Relaxed structures: Fm-3m PbF2(110) on Fm-3m Rb2Se(110)

2 cells of PbF2(110) on 1 of Rb2Se(110), with [001] along [1-10]; the film is strained by −4.1% and −4.1% in the plane and +4.5% along its normal. The learned potential PET-MAD placed the film on the substrate, for up to three pairs of terminations. DFT then relaxed up to 6 Å on each side of the interface, with the rest of the substrate held and the rest of the film rigid, and the same atoms of each slab alone.

The interface (36 F, 18 Pb, 14 Rb and 7 Se atoms), relaxed in r2SCAN+rVV10:
75
Lattice="5.6517 0 0 0 7.9927 0 0 0 50.4" pbc="T T F"
Rb 2.819 1.882 6.738
Rb 2.82 6.105 6.737
Se 5.64 7.99 6.944
Se 2.818 3.995 9.494
Rb 5.649 2.016 9.642
Rb 5.647 5.972 9.648
Se 0 0 12.423
Rb 2.826 1.998 12.423
Rb 2.826 5.994 12.423
Rb 0 1.998 15.249
Se 2.826 3.996 15.249
Rb 0 5.994 15.249
Se 0 0 18.075
Rb 2.826 1.998 18.075
Rb 2.826 5.994 18.075
Rb 5.625 2.08 20.803
Rb 5.624 5.942 20.817
Se 2.797 4.011 20.963
Se 5.573 0.026 23.409
Rb 2.765 2.007 23.887
Rb 2.765 6.044 23.893
Pb 5.617 0.055 26.206
F 1.364 2.255 26.241
F 4.086 1.928 26.335
F 1.362 5.861 26.252
F 4.084 6.186 26.343
Pb 5.48 4.056 26.4
F 1.081 4.055 28.335
F 4.171 4.057 28.339
Pb 2.689 2.028 28.416
Pb 2.688 6.088 28.42
F 4.109 0.061 28.544
F 1.292 0.062 28.602
Pb 5.498 0.063 30.638
F 4.021 2.083 30.63
F 4.021 6.036 30.631
F 1.314 2.09 30.655
Pb 5.504 4.058 30.666
F 1.313 6.028 30.656
F 1.207 0.063 32.815
F 4.14 0.062 32.816
Pb 2.674 2.06 32.817
F 1.207 4.059 32.815
F 4.14 4.059 32.816
Pb 2.674 6.056 32.817
Pb 5.5 0.062 34.995
F 1.314 2.061 34.994
F 4.032 2.061 34.994
Pb 5.5 4.058 34.995
F 1.314 6.057 34.994
F 4.032 6.058 34.994
F 1.207 0.063 37.172
F 4.14 0.062 37.173
Pb 2.674 2.06 37.174
F 1.207 4.059 37.172
F 4.14 4.059 37.173
Pb 2.674 6.056 37.174
Pb 5.5 0.06 39.324
F 1.302 2.061 39.318
F 4.047 2.057 39.318
Pb 5.5 4.057 39.324
F 1.302 6.058 39.318
F 4.047 6.054 39.318
F 4.191 0.062 41.649
Pb 2.673 2.058 41.621
F 4.191 4.058 41.649
Pb 2.673 6.055 41.621
F 1.157 0.061 41.65
F 1.157 4.057 41.65
Pb 5.501 0.055 43.649
F 1.26 2.06 43.569
F 4.097 2.062 43.562
Pb 5.501 4.051 43.649
F 1.26 6.056 43.569
F 4.097 6.058 43.562

The strained slab of Fm-3m PbF2(110) alone (36 F and 18 Pb atoms), relaxed in r2SCAN+rVV10:
54
Lattice="5.6517 0 0 0 7.9927 0 0 0 30.72" pbc="T T F"
Pb 5.497 0.059 6.727
Pb 5.496 4.055 6.728
F 1.25 2.059 6.818
F 4.093 2.059 6.82
F 1.249 6.055 6.818
F 4.092 6.056 6.82
F 1.149 0.06 8.709
F 4.19 0.059 8.709
Pb 2.67 2.058 8.746
F 1.149 4.057 8.709
F 4.19 4.056 8.71
Pb 2.669 6.054 8.747
Pb 5.495 0.061 11.037
F 1.296 2.059 11.047
F 4.042 2.06 11.048
Pb 5.495 4.058 11.037
F 1.296 6.056 11.048
F 4.042 6.057 11.05
F 1.201 0.062 13.182
F 4.134 0.062 13.182
Pb 2.668 2.059 13.184
F 1.201 4.059 13.182
F 4.134 4.058 13.182
Pb 2.668 6.056 13.184
Pb 5.494 0.061 15.362
F 1.309 2.06 15.361
F 4.027 2.061 15.36
Pb 5.494 4.058 15.362
F 1.309 6.056 15.361
F 4.027 6.057 15.36
F 1.201 0.062 17.538
F 4.134 0.062 17.539
Pb 2.668 2.059 17.54
F 1.201 4.059 17.538
F 4.134 4.058 17.539
Pb 2.668 6.056 17.54
Pb 5.494 0.06 19.691
F 1.296 2.061 19.685
F 4.041 2.057 19.685
Pb 5.494 4.056 19.691
F 1.296 6.057 19.685
F 4.041 6.053 19.685
F 1.151 0.06 22.017
F 4.185 0.061 22.015
Pb 2.667 2.057 21.988
F 1.151 4.056 22.017
F 4.185 4.058 22.015
Pb 2.667 6.054 21.988
F 1.254 2.059 23.936
F 4.091 2.061 23.928
F 1.254 6.056 23.936
F 4.091 6.058 23.928
Pb 5.495 0.054 24.016
Pb 5.495 4.051 24.016
